Relaxed surfaces of Te3SCd4 (I-42m)

Miller indices refer to the conventional cell with roughly a = 6.4 Å, c = 12.8 Å. A slab's termination, or an adsorbate's site, needn't be the most stable one. Unless it was free, the lattice is the bulk crystal's, which may come from another functional.

A (110) slab (12 Cd, 3 S and 9 Te atoms), relaxed in r2SCAN with the first 8 atoms held:
24
Lattice="7.8086 0 0 -2.5771 7.3711 0 0 0 25.8445" pbc="T T F"
Cd 3.838 2.818 11.709
Te 3.904 0 11.875
Te -1.289 3.686 11.875
Cd -1.354 6.503 12.041
S 0 0 14.135
Cd -0.011 2.575 14.135
Te 2.616 3.686 14.135
Cd 2.797 6.531 14.135
Te -1.222 3.602 7.113
Te 1.428 7.336 7.113
Cd -0.951 6.217 7.923
Cd 4.187 2.571 8.06
Cd 0.112 2.906 9.491
Cd 2.526 6.306 9.491
S 2.582 3.709 9.638
Te 7.73 0.056 9.722
Cd -1.424 6.553 16.302
Te 3.878 0.01 16.385
Te 6.502 3.707 16.385
Cd 3.836 2.819 16.59
Cd 0.494 2.56 18.163
Cd 2.978 6.06 18.163
S 2.666 3.65 18.666
Te -2.421 7.261 18.852

A (102) slab (20 Cd, 5 S and 15 Te atoms), relaxed in r2SCAN:
40
Lattice="6.3914 0 0 0 18.0443 0 0 0 23.6989" pbc="T T F"
Te 0.001 17.925 7.049
Te 0.113 4.603 7.087
Te 0.007 13.549 7.072
S 0.002 9.002 7.434
Cd 5.196 2.273 7.777
Cd 5.184 6.889 7.902
Cd 5.289 11.161 7.916
Cd 4.95 15.74 7.983
Cd 1.571 17.857 9.395
Cd 1.394 9.029 9.538
Cd 1.495 13.682 9.459
Te 3.061 2.238 9.552
Cd 1.312 4.493 9.64
Te 3.061 11.31 9.581
S 3.056 15.75 9.621
Te 3.069 6.742 9.685
Cd 4.546 15.784 11.734
Te 6.308 18.018 11.726
Cd 4.806 2.386 11.775
S 6.307 4.494 11.849
Te 6.292 13.517 11.849
Cd 4.806 6.603 11.924
Te 6.308 9.015 11.973
Cd 4.546 11.249 11.965
Te 3.069 2.247 14.014
Cd 1.312 4.496 14.059
Te 3.061 6.751 14.147
S 3.056 11.283 14.078
Te 3.061 15.723 14.118
Cd 1.495 13.351 14.24
Cd 1.394 18.004 14.161
Cd 1.571 9.176 14.304
Cd 4.95 11.293 15.716
Cd 5.184 2.1 15.797
Cd 5.289 15.872 15.783
Cd 5.196 6.716 15.922
S 0.002 18.031 16.265
Te 0.113 4.385 16.612
Te 0.001 9.108 16.65
Te 0.007 13.484 16.627

A (001) slab (8 Cd, 2 S and 6 Te atoms), relaxed in r2SCAN with the first 6 atoms held:
16
Lattice="6.3914 0 0 0 6.3914 0 0 0 27.1156" pbc="T T F"
Te 3.196 0 11.873
Te 0 3.196 11.873
Cd 4.911 1.481 13.558
Cd 1.481 4.911 13.558
S 0 0 15.057
Te 3.196 3.196 15.057
Cd 4.743 1.648 8.507
Te 0.206 6.186 8.488
S 3.087 3.305 8.759
Cd 1.659 1.675 10.166
Cd 4.717 4.733 10.166
Cd 1.502 1.47 16.577
Cd 4.922 4.889 16.577
Te 3.456 0.248 18.302
Te 6.144 2.936 18.302
Cd 1.735 4.657 18.428

A (103) slab (24 Cd, 6 S and 18 Te atoms), relaxed in r2SCAN with the first 18 atoms held:
48
Lattice="11.9447 0 0 3.42 12.3169 0 0 0 24.9887" pbc="T T F"
Te 12.762 3.09 10.726
Te 14.472 9.248 10.726
Cd 3.488 3.885 11.18
Cd 5.198 10.043 11.18
S 5.079 1.906 11.61
S 6.789 8.065 11.61
Cd 7.463 2.781 12.04
Cd 9.173 8.939 12.04
Te 9.342 0.723 12.494
Te 11.052 6.881 12.494
Cd 11.887 1.796 13.078
Cd 13.597 7.954 13.078
Te 3.369 5.698 13.378
Te 5.079 11.856 13.378
Cd 4.294 0.588 13.678
Cd 6.004 6.746 13.678
Te 7.632 4.514 14.262
Te 9.342 10.673 14.262
Te 5.775 1.721 6.922
Cd 8.182 1.894 8.038
S 10.105 0.339 8.146
S 12.024 6.438 8.111
Te 4.275 5.123 8.719
Cd 11.028 8.474 8.729
Te 5.907 11.404 8.816
Cd 0.39 0.826 9.089
Cd 2.325 6.966 9.146
Cd 4.672 0.815 9.228
Te 8.467 4.252 9.761
Te 9.965 10.595 9.843
Cd 6.441 6.17 10.002
Cd 11.054 5.226 10.164
Cd 12.694 11.434 10.17
Cd 10.314 5.299 14.772
Cd 12.052 11.603 14.81
S 13.769 9.631 15.017
S 11.914 3.318 15.145
Cd 2.486 3.696 15.114
Cd 4.539 10.589 15.904
Cd 6.7 2.53 15.986
Cd 8.323 8.713 15.99
Te 5.705 8.036 16.168
Cd 12.145 8.412 16.231
Te 4.068 1.818 16.263
Cd 11.217 1.439 16.809
Te 8.507 0.812 17.149
Te 10.188 6.924 17.162
Te 4.319 12.099 18.135
